Relaxed structures: R-3m YOF(0001) on I-42d CuPN2(110)

4 cells of YOF(0001) on 2 of CuPN2(110), with [10-10] along [1-10]; the film is strained by +1.3% and −4.0% in the plane and +1.6% along its normal. The learned potential PET-MAD placed the film on the substrate, for up to three pairs of terminations. DFT then relaxed up to 6 Å on each side of the interface, with the rest of the substrate held and the rest of the film rigid, and the same atoms of each slab alone.

The strained slab of R-3m YOF(0001) alone (24 F, 24 O and 24 Y atoms), relaxed in r2SCAN+rVV10:
72
Lattice="3.9928 4.8645 0 -5.9265 4.8645 0 0 0 32" pbc="T T F"
F -0.948 4.511 7.105
F 2.53 5.727 7.105
F -3.911 6.943 7.105
F -0.433 8.16 7.105
Y -0.153 2.46 8.202
Y -3.116 4.892 8.202
Y 0.362 6.108 8.202
Y -2.601 8.54 8.202
O -2.276 2.894 8.787
O 1.202 4.11 8.787
O -5.239 5.326 8.787
O -1.761 6.542 8.787
O -0.174 2.433 10.474
O -3.137 4.866 10.474
O 0.341 6.082 10.474
O -2.622 8.514 10.474
Y -2.3 2.864 11.058
Y 1.178 4.08 11.058
Y -5.263 5.297 11.058
Y -1.785 6.513 11.058
F -0.975 4.479 12.134
F 2.503 5.695 12.134
F -3.938 6.911 12.134
F -0.46 8.127 12.134
F -2.353 2.804 13.497
F 1.125 4.02 13.497
F -5.316 5.236 13.497
F -1.838 6.452 13.497
Y -1.017 4.432 14.573
Y 2.461 5.648 14.573
Y -3.98 6.864 14.573
Y -0.502 8.08 14.573
O -0.181 2.428 15.151
O -3.144 4.861 15.151
O 0.334 6.077 15.151
O -2.629 8.509 15.151
O -1.023 4.423 16.87
O 2.454 5.639 16.87
O -3.987 6.855 16.87
O -0.509 8.072 16.87
Y -0.187 2.42 17.449
Y -3.151 4.852 17.449
Y 0.327 6.069 17.449
Y -2.636 8.501 17.449
F -2.329 2.832 18.524
F 1.149 4.048 18.524
F -5.292 5.264 18.524
F -1.814 6.48 18.524
F -0.205 2.398 19.874
F -3.169 4.831 19.874
F 0.309 6.047 19.874
F -2.654 8.479 19.874
Y -2.361 2.798 20.961
Y 1.117 4.014 20.961
Y -5.324 5.23 20.961
Y -1.846 6.446 20.961
O -1.007 4.443 21.542
O 2.471 5.659 21.542
O -3.971 6.875 21.542
O -0.493 8.091 21.542
O -2.381 2.768 23.231
O 1.097 3.984 23.231
O -5.345 5.2 23.231
O -1.867 6.416 23.231
Y -1.026 4.418 23.822
Y 2.452 5.635 23.822
Y -3.99 6.851 23.822
Y -0.512 8.067 23.822
F -0.23 2.369 24.921
F -3.193 4.801 24.921
F 0.285 6.018 24.921
F -2.679 8.45 24.921
